Relaxed structures: Fm-3m Al(111) on Fm-3m VH2(111)

13 cells of Al(111) on 12 of VH2(111), with [13-4] along [1-21]; the film is strained by +1.0% and +1.0% in the plane and −0.6% along its normal. The learned potential PET-MAD placed the film on the substrate, for up to three pairs of terminations. DFT then relaxed up to 6 Å on each side of the interface, with the rest of the substrate held and the rest of the film rigid, and the same atoms of each slab alone.

The interface (Al78H96V48), relaxed in r2SCAN+rVV10:
222
Lattice="0 10.2432 0 -8.8708 -5.1216 0 0 0 35.84" pbc="T T F"
H -7.392 -0.864 7.09
H -4.435 -0.864 7.09
H -5.914 1.697 7.09
H -2.957 1.697 7.09
H 0 1.697 7.09
H -7.392 4.258 7.09
H -4.435 4.258 7.09
H -1.478 4.258 7.09
H -5.914 6.819 7.09
H -2.957 6.819 7.09
H 0 6.819 7.09
H -1.478 9.379 7.09
V -7.391 -2.569 7.859
V -8.87 -0.008 7.859
V -5.913 -0.008 7.859
V -2.956 -0.009 7.859
V -7.391 2.552 7.859
V -4.434 2.552 7.859
V -1.477 2.552 7.859
V -8.87 5.113 7.859
V -5.913 5.113 7.859
V -2.956 5.113 7.859
V -4.434 7.674 7.859
V -1.477 7.674 7.859
H -5.915 -1.716 8.385
H -7.394 0.845 8.385
H -4.437 0.845 8.385
H -1.48 0.845 8.385
H -5.915 3.406 8.385
H -2.958 3.406 8.385
H -0.001 3.406 8.385
H -7.394 5.967 8.385
H -4.437 5.967 8.385
H -1.48 5.967 8.385
H -2.958 8.527 8.385
H -0.001 8.527 8.385
H -7.394 -2.563 9.599
H -5.916 -0.002 9.599
H -2.959 -0.002 9.599
H -7.394 2.558 9.599
H -4.437 2.558 9.599
H -1.48 2.558 9.599
H -5.916 5.119 9.599
H -2.959 5.119 9.599
H -0.002 5.119 9.599
H -4.437 7.68 9.599
H -1.48 7.68 9.599
H -0.002 10.241 9.599
V -7.395 -4.269 10.207
V -5.916 -1.708 10.207
V -2.959 -1.708 10.207
V -7.395 0.852 10.207
V -4.438 0.853 10.207
V -1.481 0.852 10.207
V -5.916 3.413 10.207
V -2.959 3.413 10.207
V -0.003 3.413 10.207
V -4.438 5.974 10.207
V -1.481 5.974 10.207
V -0.003 8.535 10.207
H -7.395 -0.856 10.798
H -4.438 -0.856 10.798
H -5.916 1.705 10.798
H -2.96 1.705 10.798
H -0.003 1.705 10.798
H -7.395 4.265 10.798
H -4.438 4.265 10.798
H -1.481 4.265 10.798
H -5.916 6.826 10.798
H -2.96 6.826 10.798
H -0.003 6.826 10.798
H -1.481 9.387 10.798
H -5.923 -1.695 12.011
H -2.974 -1.703 12.013
H -1.485 0.841 12.014
H -7.389 0.86 12.02
H -4.43 0.864 12.016
H -5.903 3.415 12.009
H -2.942 3.412 12.016
H -0.001 3.408 12.018
H -7.401 5.965 12.005
H -4.438 5.98 12.006
H -1.483 5.973 12.019
H -0.011 8.524 12.014
V -5.926 -3.411 12.59
V -7.398 -0.847 12.63
V -4.448 -0.837 12.615
V -5.901 1.717 12.624
V -2.948 1.706 12.623
V -0.008 1.688 12.609
V -7.394 4.255 12.598
V -4.42 4.274 12.602
V -1.471 4.266 12.637
V -2.969 6.837 12.614
V -0.005 6.823 12.634
V -1.496 9.378 12.617
H -5.914 5.119 13.132
H -7.406 -2.562 13.164
H -4.452 -2.548 13.168
H -5.923 0.013 13.205
H -2.966 0.001 13.212
H -7.391 2.553 13.186
H -4.418 2.57 13.197
H -1.473 2.556 13.207
H -2.949 5.128 13.188
H -0.001 5.121 13.228
H -1.487 7.675 13.197
H -0.007 10.221 13.173
H -5.959 -3.415 14.371
H -7.418 -0.879 14.419
H -1.527 -0.86 14.387
H -4.471 -0.801 14.386
H -0.041 1.612 14.379
H -8.862 1.717 14.425
H -5.832 1.728 14.4
H -2.933 1.695 14.395
H -7.362 4.242 14.38
H -4.395 4.307 14.383
H -1.493 4.264 14.425
H -3.022 6.906 14.392
V -5.894 5.128 14.924
V -7.455 -2.636 14.962
V -4.54 -2.498 14.972
V -5.939 0.031 15.02
V -2.987 0.002 15.042
V -1.457 2.52 15.024
V -7.322 2.556 14.991
V -4.352 2.619 15.013
V -2.962 5.202 14.996
V -1.518 7.697 15.008
V -0.006 10.141 14.978
V -0.014 5.117 15.056
H -1.475 6.016 15.546
H -6.053 -1.719 15.586
H -3.022 -1.712 15.606
H -1.458 0.794 15.612
H -7.413 0.856 15.563
H -4.451 0.897 15.618
H -8.818 3.327 15.568
H -5.844 3.44 15.599
H -0.013 3.397 15.575
H -2.893 3.507 15.597
H -7.402 5.888 15.588
H -4.471 6.06 15.593
Al -8.751 -4.086 17.332
Al -1.888 -1.08 17.313
Al -4.591 -0.465 17.314
Al -2.718 1.611 17.302
Al -5.534 2.323 17.344
Al -6.562 -2.361 17.418
Al -7.403 0.361 17.375
Al -8.136 3.369 17.379
Al -0.646 3.638 17.37
Al -3.502 4.244 17.39
Al -1.243 6.341 17.364
Al -3.889 6.997 17.389
Al -6.082 5.178 17.576
Al -8.346 -2.695 19.648
Al -3.493 -1.569 19.621
Al -1.498 0.47 19.599
Al -4.263 1.168 19.598
Al -2.252 3.207 19.622
Al -0.771 7.936 19.644
Al -6.264 -0.822 19.654
Al -6.977 1.942 19.658
Al -4.958 3.925 19.682
Al -7.655 4.786 19.693
Al -0.155 5.157 19.681
Al -2.848 5.936 19.67
Al -5.555 6.713 19.704
Al -7.19 -3.932 21.93
Al -5.143 -1.962 21.93
Al -7.873 -1.174 21.93
Al -3.096 0.008 21.93
Al -5.826 0.796 21.93
Al -8.555 1.584 21.93
Al -1.049 1.978 21.93
Al -3.779 2.766 21.93
Al -6.508 3.554 21.93
Al -1.731 4.735 21.93
Al -4.461 5.523 21.93
Al -2.414 7.493 21.93
Al -0.367 9.463 21.93
Al -8.783 -4.326 24.213
Al -6.736 -2.356 24.213
Al -4.688 -0.386 24.213
Al -7.418 0.402 24.213
Al -2.641 1.584 24.213
Al -5.371 2.372 24.213
Al -8.1 3.16 24.213
Al -0.594 3.554 24.213
Al -3.324 4.341 24.213
Al -6.053 5.129 24.213
Al -1.276 6.311 24.213
Al -4.006 7.099 24.213
Al -1.959 9.069 24.213
Al -8.327 -2.752 26.491
Al -3.55 -1.57 26.491
Al -6.28 -0.782 26.491
Al -1.503 0.4 26.491
Al -4.233 1.187 26.491
Al -6.962 1.975 26.491
Al -2.186 3.157 26.491
Al -4.915 3.945 26.491
Al -7.645 4.733 26.491
Al -0.139 5.127 26.491
Al -2.868 5.915 26.491
Al -5.597 6.703 26.491
Al -0.821 7.885 26.491
Al -7.195 -3.934 28.795
Al -5.148 -1.964 28.795
Al -7.877 -1.177 28.795
Al -3.1 0.005 28.795
Al -5.83 0.793 28.795
Al -8.559 1.581 28.795
Al -1.053 1.975 28.795
Al -3.783 2.763 28.795
Al -6.512 3.551 28.795
Al -1.736 4.733 28.795
Al -4.465 5.521 28.795
Al -2.418 7.491 28.795
Al -0.371 9.461 28.795

The strained slab of Fm-3m Al(111) alone (Al78), relaxed in r2SCAN+rVV10:
78
Lattice="0 10.2432 0 -8.8708 -5.1216 0 0 0 25.6" pbc="T T F"
Al -8.799 -4.302 7.066
Al -6.751 -2.332 7.066
Al -4.704 -0.362 7.066
Al -7.434 0.425 7.066
Al -2.657 1.607 7.066
Al -5.387 2.395 7.066
Al -8.116 3.183 7.066
Al -0.61 3.577 7.066
Al -3.34 4.365 7.066
Al -6.069 5.153 7.066
Al -1.292 6.335 7.066
Al -4.022 7.123 7.066
Al -1.975 9.093 7.066
Al -8.334 -2.732 9.389
Al -3.557 -1.55 9.389
Al -6.287 -0.762 9.389
Al -1.51 0.42 9.389
Al -4.24 1.208 9.389
Al -6.969 1.996 9.389
Al -2.192 3.178 9.389
Al -4.922 3.966 9.389
Al -7.652 4.754 9.389
Al -0.145 5.148 9.389
Al -2.875 5.935 9.389
Al -5.604 6.723 9.389
Al -0.828 7.905 9.389
Al -7.205 -3.906 11.659
Al -5.157 -1.936 11.659
Al -7.887 -1.148 11.659
Al -3.11 0.033 11.659
Al -5.84 0.821 11.659
Al -8.569 1.609 11.659
Al -1.063 2.003 11.659
Al -3.793 2.791 11.659
Al -6.522 3.579 11.659
Al -1.746 4.761 11.659
Al -4.475 5.549 11.659
Al -2.428 7.519 11.659
Al -0.381 9.489 11.659
Al -8.797 -4.3 13.941
Al -6.75 -2.33 13.941
Al -4.703 -0.361 13.941
Al -7.432 0.427 13.941
Al -2.655 1.609 13.941
Al -5.385 2.397 13.941
Al -8.114 3.185 13.941
Al -0.608 3.579 13.941
Al -3.338 4.367 13.941
Al -6.067 5.155 13.941
Al -1.291 6.337 13.941
Al -4.02 7.125 13.941
Al -1.973 9.095 13.941
Al -8.341 -2.727 16.22
Al -3.564 -1.545 16.22
Al -6.294 -0.757 16.22
Al -1.517 0.425 16.22
Al -4.247 1.213 16.22
Al -6.976 2.001 16.22
Al -2.2 3.183 16.22
Al -4.929 3.971 16.22
Al -7.659 4.759 16.22
Al -0.153 5.153 16.22
Al -2.882 5.941 16.22
Al -5.612 6.729 16.22
Al -0.835 7.91 16.22
Al -7.209 -3.909 18.524
Al -5.162 -1.939 18.524
Al -7.891 -1.151 18.524
Al -3.115 0.031 18.524
Al -5.844 0.819 18.524
Al -8.573 1.607 18.524
Al -1.067 2.001 18.524
Al -3.797 2.789 18.524
Al -6.526 3.577 18.524
Al -1.75 4.759 18.524
Al -4.479 5.546 18.524
Al -2.432 7.516 18.524
Al -0.385 9.486 18.524
